Relaxed structures: F-43m BeS(110) on R-3 ZnTiO3(0001)

5 cells of BeS(110) on 4 of ZnTiO3(0001), with [001] along [1-210]; the film is strained by +4.2% and +2.1% in the plane and −1.3% along its normal. The learned potential PET-MAD placed the film on the substrate, for up to three pairs of terminations. DFT then relaxed up to 6 Å on each side of the interface, with the rest of the substrate held and the rest of the film rigid, and the same atoms of each slab alone.

The interface (55 Be, 96 O, 55 S, 32 Ti and 32 Zn atoms), relaxed in r2SCAN+rVV10:
270
Lattice="5.0694 0 0 0 17.5609 0 0 0 50.4" pbc="T T F"
Zn 5.066 -0.001 7.177
Zn 2.531 4.39 7.177
Zn 5.066 8.78 7.177
Zn 2.531 13.17 7.177
O 3.213 0.046 7.408
O 0.966 1.579 7.41
O 3.417 2.761 7.409
O 0.679 4.436 7.408
O 3.501 5.969 7.41
O 0.883 7.151 7.409
O 3.213 8.827 7.408
O 0.966 10.359 7.41
O 3.417 11.542 7.409
O 0.679 13.217 7.408
O 3.501 14.749 7.41
O 0.883 15.932 7.409
Ti 5.067 2.925 8.234
Ti 2.532 7.315 8.234
Ti 5.067 11.705 8.234
Ti 2.532 16.095 8.234
Ti 2.533 1.462 8.721
Ti 5.067 5.852 8.721
Ti 2.533 10.242 8.721
Ti 5.067 14.632 8.721
O 4.207 1.6 9.587
O 1.575 2.839 9.59
O 4.353 4.333 9.589
O 1.672 5.991 9.587
O 4.109 7.23 9.59
O 1.819 8.723 9.589
O 4.207 10.381 9.587
O 1.575 11.62 9.59
O 4.353 13.113 9.589
O 1.672 14.771 9.587
O 4.109 16.01 9.59
O 1.819 17.503 9.589
Zn 2.534 4.388 10.45
Zn 5.069 8.778 10.45
Zn 2.534 13.169 10.45
Zn 5.069 17.559 10.45
Zn 0 2.926 11.168
Zn 2.534 7.316 11.168
Zn 0 11.707 11.168
Zn 2.534 16.097 11.168
O 3.517 0.088 12.011
O 0.852 1.301 12.011
O 3.235 3.002 12.011
O 0.982 4.478 12.011
O 3.387 5.691 12.011
O 0.7 7.392 12.011
O 3.517 8.868 12.011
O 0.852 10.081 12.011
O 3.235 11.782 12.011
O 0.982 13.259 12.011
O 3.387 14.471 12.011
O 0.7 16.172 12.011
Ti 2.535 1.463 12.826
Ti 0 5.854 12.826
Ti 2.535 10.244 12.826
Ti 0 14.634 12.826
Ti 0 0 13.387
Ti 2.535 4.39 13.387
Ti 0 8.78 13.387
Ti 2.535 13.171 13.387
O 1.682 0.163 14.202
O 4.087 1.375 14.202
O 1.834 2.852 14.202
O 4.217 4.553 14.202
O 1.552 5.766 14.202
O 4.369 7.242 14.202
O 1.682 8.943 14.202
O 4.087 10.156 14.202
O 1.834 11.632 14.202
O 4.217 13.334 14.202
O 1.552 14.546 14.202
O 4.369 16.023 14.202
Zn 0 2.927 15.035
Zn 2.535 7.317 15.035
Zn 0 11.707 15.035
Zn 2.535 16.098 15.035
Zn 2.535 1.463 15.786
Zn 0 5.854 15.786
Zn 2.535 10.244 15.786
Zn 0 14.634 15.786
O 0.7 1.538 16.618
O 3.517 3.015 16.618
O 0.852 4.227 16.618
O 3.235 5.929 16.618
O 0.982 7.405 16.618
O 3.387 8.618 16.618
O 0.7 10.319 16.618
O 3.517 11.795 16.618
O 0.852 13.008 16.618
O 3.235 14.709 16.618
O 0.982 16.185 16.618
O 3.387 17.398 16.618
Ti 0 0 17.433
Ti 2.535 4.39 17.433
Ti 0 8.78 17.433
Ti 2.535 13.171 17.433
Ti 0 2.927 17.994
Ti 2.535 7.317 17.994
Ti 0 11.707 17.994
Ti 2.535 16.098 17.994
O 4.369 1.389 18.81
O 1.682 3.09 18.81
O 4.087 4.302 18.81
O 1.834 5.779 18.81
O 4.217 7.48 18.81
O 1.552 8.693 18.81
O 4.369 10.169 18.81
O 1.682 11.87 18.81
O 4.087 13.083 18.81
O 1.834 14.559 18.81
O 4.217 16.26 18.81
O 1.552 17.473 18.81
Zn 5.069 5.851 19.64
Zn 2.533 10.248 19.645
Zn 5.067 14.634 19.638
Zn 2.543 1.463 19.651
Zn 2.536 4.385 20.388
Zn 5.055 8.784 20.352
Zn 2.542 13.172 20.39
Zn 0.015 17.558 20.357
O 3.279 0.053 21.244
O 0.981 1.543 21.249
O 3.418 2.775 21.222
O 0.694 4.456 21.218
O 3.484 5.949 21.24
O 0.838 7.18 21.23
O 0.932 10.328 21.241
O 3.383 11.542 21.241
O 0.702 13.21 21.222
O 3.525 14.726 21.213
O 0.891 15.962 21.247
O 3.266 8.83 21.272
Ti 0.018 2.937 22.108
Ti 2.488 7.303 22.118
Ti 5.06 11.722 22.125
Ti 2.569 16.084 22.115
Ti 2.558 1.49 22.583
Ti 5.033 5.83 22.574
Ti 2.509 10.252 22.569
Ti 0.034 14.613 22.568
O 4.221 1.629 23.404
O 1.611 2.863 23.386
O 4.372 4.328 23.419
O 1.617 6.016 23.377
O 1.794 8.733 23.361
O 1.535 11.582 23.395
O 4.37 13.139 23.407
O 1.688 14.734 23.384
O 4.146 15.971 23.405
O 1.9 17.519 23.417
O 4.079 7.157 23.494
O 4.134 10.433 23.503
Zn 0.045 17.557 23.527
Zn 5.008 8.78 23.561
Zn 2.52 4.439 23.93
Zn 2.526 13.118 23.932
S 2.931 1.741 26.245
S 2.972 5.2 26.228
S 2.943 8.793 26.188
S 2.971 12.374 26.233
S 2.925 15.83 26.235
Be 3.948 10.548 26.448
Be 3.934 7.033 26.451
Be 3.96 3.438 26.616
Be 3.946 14.138 26.637
Be 3.878 0.001 26.673
S 0.424 7.024 27.849
S 0.436 0.005 27.931
Be 1.692 1.751 27.905
S 0.448 3.502 27.931
Be 1.655 5.262 27.879
Be 1.694 8.79 27.852
S 0.425 10.553 27.854
Be 1.654 12.312 27.881
S 0.447 14.073 27.934
Be 1.696 15.823 27.903
Be 4.213 0.006 29.642
S 2.956 1.761 29.639
Be 4.206 3.517 29.635
S 2.948 5.279 29.604
Be 4.213 7.035 29.601
S 2.947 8.787 29.607
Be 4.212 10.54 29.602
S 2.948 12.297 29.606
Be 4.206 14.058 29.638
S 2.956 15.813 29.64
S 0.425 0.007 31.309
Be 1.678 1.763 31.308
S 0.425 3.519 31.309
Be 1.678 5.275 31.308
S 0.425 7.031 31.309
Be 1.678 8.787 31.308
S 0.425 10.544 31.309
Be 1.678 12.299 31.308
S 0.425 14.056 31.309
Be 1.678 15.812 31.308
Be 4.213 0.007 33.006
S 2.96 1.763 33.006
Be 4.213 3.519 33.006
S 2.96 5.276 33.006
Be 4.213 7.031 33.006
S 2.96 8.788 33.006
Be 4.213 10.543 33.006
S 2.96 12.3 33.006
Be 4.213 14.055 33.006
S 2.96 15.812 33.006
S 0.425 0.007 34.704
Be 1.678 1.763 34.704
S 0.425 3.519 34.704
Be 1.678 5.275 34.704
S 0.425 7.031 34.704
Be 1.678 8.787 34.704
S 0.425 10.544 34.704
Be 1.678 12.299 34.704
S 0.425 14.056 34.704
Be 1.678 15.812 34.704
Be 4.213 0.007 36.402
S 2.96 1.763 36.402
Be 4.213 3.519 36.402
S 2.96 5.276 36.402
Be 4.213 7.031 36.402
S 2.96 8.788 36.402
Be 4.213 10.543 36.402
S 2.96 12.3 36.402
Be 4.213 14.055 36.402
S 2.96 15.812 36.402
S 0.425 0.007 38.099
Be 1.678 1.763 38.099
S 0.425 3.519 38.099
Be 1.678 5.275 38.099
S 0.425 7.031 38.099
Be 1.678 8.787 38.099
S 0.425 10.544 38.099
Be 1.678 12.299 38.099
S 0.425 14.056 38.099
Be 1.678 15.812 38.099
Be 4.207 0.006 39.771
S 2.951 1.762 39.795
Be 4.207 3.518 39.771
S 2.951 5.274 39.795
Be 4.207 7.03 39.771
S 2.951 8.786 39.795
Be 4.207 10.542 39.771
S 2.951 12.298 39.795
Be 4.207 14.055 39.771
S 2.951 15.81 39.795
S 0.427 0.006 41.488
Be 1.672 1.762 41.524
S 0.427 3.518 41.488
Be 1.672 5.274 41.524
S 0.427 7.03 41.488
Be 1.672 8.786 41.524
S 0.427 10.542 41.488
Be 1.672 12.298 41.524
S 0.427 14.054 41.488
Be 1.672 15.811 41.524
Be 3.863 0.004 42.744
Be 3.863 3.517 42.744
Be 3.863 7.029 42.744
Be 3.863 10.541 42.744
Be 3.863 14.053 42.744
S 2.924 1.76 43.213
S 2.924 5.272 43.213
S 2.924 8.784 43.213
S 2.924 12.296 43.213
S 2.924 15.809 43.213

The strained slab of F-43m BeS(110) alone (55 Be and 55 S atoms), relaxed in r2SCAN+rVV10:
110
Lattice="5.0694 0 0 0 17.5609 0 0 0 30.24" pbc="T T F"
S 2.949 1.763 6.604
S 2.949 5.275 6.604
S 2.949 8.788 6.604
S 2.949 12.3 6.604
S 2.949 15.812 6.604
Be 3.895 0.007 7.052
Be 3.895 3.519 7.052
Be 3.895 7.032 7.052
Be 3.895 10.544 7.052
Be 3.895 14.056 7.052
S 0.442 0.007 8.325
Be 1.689 1.763 8.282
S 0.442 3.519 8.325
Be 1.689 5.276 8.282
S 0.442 7.032 8.325
Be 1.689 8.788 8.282
S 0.442 10.544 8.325
Be 1.689 12.3 8.282
S 0.442 14.056 8.325
Be 1.689 15.812 8.282
Be 4.223 0.008 10.047
S 2.961 1.764 10.03
Be 4.223 3.52 10.047
S 2.961 5.276 10.03
Be 4.223 7.032 10.047
S 2.96 8.788 10.03
Be 4.223 10.544 10.047
S 2.961 12.3 10.03
Be 4.223 14.056 10.047
S 2.961 15.813 10.03
S 0.438 0.009 11.724
Be 1.691 1.764 11.723
S 0.438 3.521 11.724
Be 1.691 5.276 11.723
S 0.438 7.033 11.724
Be 1.691 8.789 11.723
S 0.438 10.545 11.724
Be 1.691 12.301 11.723
S 0.438 14.057 11.724
Be 1.691 15.813 11.723
Be 4.226 0.008 13.421
S 2.972 1.765 13.421
Be 4.226 3.52 13.421
S 2.972 5.277 13.421
Be 4.226 7.032 13.421
S 2.972 8.789 13.421
Be 4.226 10.545 13.421
S 2.972 12.301 13.421
Be 4.226 14.057 13.421
S 2.972 15.813 13.421
S 0.438 0.009 15.119
Be 1.691 1.764 15.119
S 0.438 3.521 15.119
Be 1.691 5.276 15.119
S 0.438 7.033 15.119
Be 1.691 8.789 15.119
S 0.438 10.545 15.119
Be 1.691 12.301 15.119
S 0.438 14.057 15.119
Be 1.691 15.813 15.119
Be 4.226 0.008 16.817
S 2.972 1.765 16.817
Be 4.226 3.52 16.817
S 2.972 5.277 16.817
Be 4.226 7.032 16.817
S 2.972 8.789 16.817
Be 4.226 10.545 16.817
S 2.972 12.301 16.817
Be 4.226 14.057 16.817
S 2.972 15.813 16.817
S 0.438 0.009 18.514
Be 1.691 1.764 18.514
S 0.438 3.521 18.514
Be 1.691 5.276 18.514
S 0.438 7.033 18.514
Be 1.691 8.789 18.514
S 0.438 10.545 18.514
Be 1.691 12.301 18.514
S 0.438 14.057 18.514
Be 1.691 15.813 18.514
Be 4.22 0.007 20.186
S 2.964 1.763 20.21
Be 4.22 3.519 20.186
S 2.964 5.275 20.21
Be 4.22 7.032 20.186
S 2.964 8.787 20.21
Be 4.22 10.544 20.186
S 2.964 12.3 20.21
Be 4.22 14.056 20.186
S 2.964 15.812 20.21
S 0.44 0.007 21.903
Be 1.685 1.763 21.939
S 0.44 3.519 21.903
Be 1.685 5.275 21.939
S 0.44 7.031 21.903
Be 1.685 8.788 21.939
S 0.44 10.544 21.903
Be 1.685 12.3 21.939
S 0.44 14.056 21.903
Be 1.685 15.812 21.939
Be 3.876 0.006 23.159
Be 3.876 3.518 23.159
Be 3.876 7.03 23.159
Be 3.876 10.543 23.159
Be 3.876 14.055 23.159
S 2.937 1.761 23.628
S 2.937 5.273 23.628
S 2.937 8.786 23.628
S 2.937 12.298 23.628
S 2.937 15.81 23.628
